Relaxed crystal structures

Al3SbO6 (P-31m), relaxed in r2SCAN+rVV10:
{"group": "P-31m", "cell": {"a": 4.847, "c": 5.505}, "sites": [["Al", "1a", 0, 0, 0], ["Al", "2c", "1/3", "2/3", 0], ["Sb", "1b", 0, 0, 0.5], ["O", "6k", 0.3279, 0, 0.1823]]}

Al3SbO6 (P-3), relaxed in r2SCAN+rVV10:
{"group": "P-3", "cell": {"a": 4.799, "c": 11.157}, "sites": [["Al", "2d", "1/3", "2/3", 0.0248], ["Al", "2c", 0, 0, 0.1819], ["Al", "2d", "2/3", "1/3", 0.207], ["Sb", "2d", "1/3", "2/3", 0.3762], ["O", "6g", 0.357, 0.3304, 0.097], ["O", "6g", 0.324, 0.0143, 0.288]]}

Al3SbO6 (P21/m), relaxed in r2SCAN+rVV10:
{"group": "P2_1/m", "cell": {"a": 3.748, "b": 8.408, "c": 7.158, "beta": 104.56}, "sites": [["Al", "2e", 0.8165, 0.25, 0.091], ["Al", "4f", 0.8027, 0.5782, 0.1328], ["Sb", "2e", 0.6806, 0.25, 0.4592], ["O", "2e", 0.2874, 0.25, 0.0518], ["O", "4f", 0.2815, 0.5785, 0.0804], ["O", "4f", 0.8856, 0.4022, 0.2952], ["O", "2e", 0.8928, 0.75, 0.3098]]}

Al3SbO6 (Cmc21), relaxed in r2SCAN+rVV10:
{"group": "Cmc2_1", "cell": {"a": 5.71, "b": 31, "c": 7.814}, "sites": [["Al", "8b", 0.2604, 0.0632, 0.5], ["Al", "8b", 0.2595, 0.1888, 0.0018], ["Al", "4a", 0.5, 0.024, 0.1604], ["Al", "4a", 0.5, 0.1496, 0.3239], ["Al", "4a", 0.5, 0.1009, 0.8401], ["Al", "4a", 0.5, 0.2249, 0.6634], ["Al", "4a", 0.5, 0.2454, 0.3122], ["Sb", "4a", 0, 0.9834, 0.337], ["Sb", "4a", 0, 0.1075, 0.1598], ["Sb", "4a", 0, 0.1427, 0.6648], ["O", "8b", 0.249, 0.0284, 0.2976], ["O", "8b", 0.2424, 0.1523, 0.1988], ["O", "8b", 0.2473, 0.0976, 0.7026], ["O", "8b", 0.2538, 0.2215, 0.7951], ["O", "4a", 0.5, 0.9697, 0.0944], ["O", "4a", 0, 0.9721, 0.0775], ["O", "4a", 0.5, 0.0974, 0.4098], ["O", "4a", 0, 0.0971, 0.4215], ["O", "4a", 0.5, 0.1551, 0.905], ["O", "4a", 0, 0.1531, 0.9212], ["O", "4a", 0.5, 0.2752, 0.559], ["O", "4a", 0.5, 0.218, 0.1121], ["O", "4a", 0.5, 0.0622, -0.0008], ["O", "4a", 0.5, 0.1969, 0.4585]]}

Al3SbO6 (Cmc21), relaxed in r2SCAN+rVV10:
{"group": "Cmc2_1", "cell": {"a": 5.692, "b": 31.37, "c": 7.772}, "sites": [["Al", "8b", 0.2602, 0.063, 0.5], ["Al", "8b", 0.2535, 0.1896, 0.0001], ["Al", "4a", 0.5, 0.0223, 0.153], ["Al", "4a", 0.5, 0.1476, 0.3446], ["Al", "4a", 0.5, 0.103, 0.8489], ["Al", "4a", 0.5, 0.2302, 0.6538], ["Al", "4a", 0.5, 0.2376, 0.2702], ["Sb", "4a", 0, 0.979, 0.3209], ["Sb", "4a", 0, 0.106, 0.1783], ["Sb", "4a", 0, 0.1463, 0.6855], ["O", "8b", 0.2489, 0.9876, 0.1398], ["O", "8b", 0.2487, 0.1144, 0.3645], ["O", "8b", 0.2461, 0.1368, 0.8644], ["O", "8b", 0.2525, 0.2385, 0.1376], ["O", "4a", 0.5, 0.0395, 0.3688], ["O", "4a", 0, 0.0429, 0.3656], ["O", "4a", 0.5, 0.1683, 0.1356], ["O", "4a", 0, 0.1674, 0.1335], ["O", "4a", 0.5, 0.0874, 0.6312], ["O", "4a", 0, 0.0828, 0.638], ["O", "4a", 0.5, 0.2893, 0.3666], ["O", "4a", 0.5, 0.2073, 0.8562], ["O", "4a", 0.5, 0.0629, 0.0016], ["O", "4a", 0.5, 0.1991, 0.4527]]}

Al3SbO6 (C2/m), relaxed in r2SCAN+rVV10:
{"group": "C2/m", "cell": {"a": 22.154, "b": 5.694, "c": 10.946, "beta": 90.41}, "sites": [["Al", "4g", 0, 0.2594, 0], ["Al", "4h", 0, 0.2589, 0.5], ["Al", "4e", 0.25, 0.25, 0], ["Al", "4f", 0.25, 0.25, 0.5], ["Al", "4i", 0.0468, 0.5, 0.7542], ["Al", "4i", 0.1225, 0.5, 0.4047], ["Al", "4i", 0.1299, 0.5, 0.0831], ["Al", "4i", 0.2029, 0.5, 0.7486], ["Al", "4i", 0.2323, 0.5, 0.2717], ["Sb", "4i", 0.9606, 0, 0.7584], ["Sb", "4i", 0.1243, 0, 0.5751], ["Sb", "4i", 0.1291, 0, 0.9182], ["O", "8j", 0.0151, 0.248, 0.8294], ["O", "8j", 0.0855, 0.2504, 0.4656], ["O", "8j", 0.1641, 0.244, 0.0261], ["O", "8j", 0.2292, 0.2497, 0.6679], ["O", "4i", 0.0078, 0.5, 0.6139], ["O", "4i", 0.0132, 0, 0.6087], ["O", "4i", 0.1975, 0.5, 0.4571], ["O", "4i", 0.1953, 0, 0.4688], ["O", "4i", 0.0564, 0.5, 0.0229], ["O", "4i", 0.0541, 0, 0.0266], ["O", "4i", 0.2389, 0.5, 0.8907], ["O", "4i", 0.2578, 0.5, 0.1157], ["O", "4i", 0.1241, 0.5, 0.7508], ["O", "4i", 0.147, 0.5, 0.246]]}

Al3SbO6 (R-3), relaxed in r2SCAN+rVV10:
{"group": "R-3", "cell": {"a": 4.799, "c": 33.599}, "sites": [["Al", "6c", "2/3", "1/3", 0.0082], ["Al", "6c", 0, 0, 0.0604], ["Al", "6c", "1/3", "2/3", 0.0687], ["Sb", "6c", "2/3", "1/3", 0.125], ["O", "18f", 0.6431, 0.6696, 0.0322], ["O", "18f", 0.6755, 0.9853, 0.0956]]}

Al3SbO6 (Cmc21), relaxed in r2SCAN:
{"group": "Cmc2_1", "cell": {"a": 5.722, "b": 31.098, "c": 7.837}, "sites": [["Al", "8b", 0.2608, 0.0633, 0.5], ["Al", "8b", 0.2598, 0.1889, 0.0017], ["Al", "4a", 0.5, 0.024, 0.1596], ["Al", "4a", 0.5, 0.1497, 0.3245], ["Al", "4a", 0.5, 0.101, 0.841], ["Al", "4a", 0.5, 0.2251, 0.6629], ["Al", "4a", 0.5, 0.2455, 0.3117], ["Sb", "4a", 0, 0.9839, 0.3355], ["Sb", "4a", 0, 0.1079, 0.1613], ["Sb", "4a", 0, 0.1422, 0.6666], ["O", "8b", 0.2495, 0.0286, 0.2971], ["O", "8b", 0.2429, 0.1525, 0.1993], ["O", "8b", 0.2478, 0.0975, 0.7033], ["O", "8b", 0.2543, 0.2216, 0.7949], ["O", "4a", 0.5, 0.9698, 0.0932], ["O", "4a", 0, 0.972, 0.0769], ["O", "4a", 0.5, 0.0977, 0.4108], ["O", "4a", 0, 0.097, 0.4221], ["O", "4a", 0.5, 0.155, 0.9058], ["O", "4a", 0, 0.1532, 0.922], ["O", "4a", 0.5, 0.2752, 0.5583], ["O", "4a", 0.5, 0.218, 0.1121], ["O", "4a", 0.5, 0.0622, 0.9993], ["O", "4a", 0.5, 0.1971, 0.4581]]}

Al3SbO6 (P-3), relaxed in r2SCAN+rVV10:
{"group": "P-3", "cell": {"a": 4.802, "c": 33.492}, "sites": [["Al", "2c", 0, 0, 0.0568], ["Al", "2c", 0, 0, 0.1361], ["Al", "2c", 0, 0, 0.3977], ["Al", "2d", "1/3", "2/3", 0.0073], ["Al", "2d", "1/3", "2/3", 0.1204], ["Al", "2d", "1/3", "2/3", 0.1973], ["Al", "2d", "1/3", "2/3", 0.3978], ["Al", "2d", "1/3", "2/3", 0.8109], ["Al", "2d", "1/3", "2/3", 0.9283], ["Sb", "2c", 0, 0, 0.2537], ["Sb", "2d", "1/3", "2/3", 0.5416], ["Sb", "2d", "1/3", "2/3", 0.6629], ["O", "6g", 0.0006, 0.3057, 0.0963], ["O", "6g", 0.0087, 0.652, 0.7757], ["O", "6g", 0.0195, 0.333, 0.429], ["O", "6g", 0.0199, 0.6862, 0.3665], ["O", "6g", 0.023, 0.6631, 0.1607], ["O", "6g", 0.0275, 0.361, 0.9679]]}
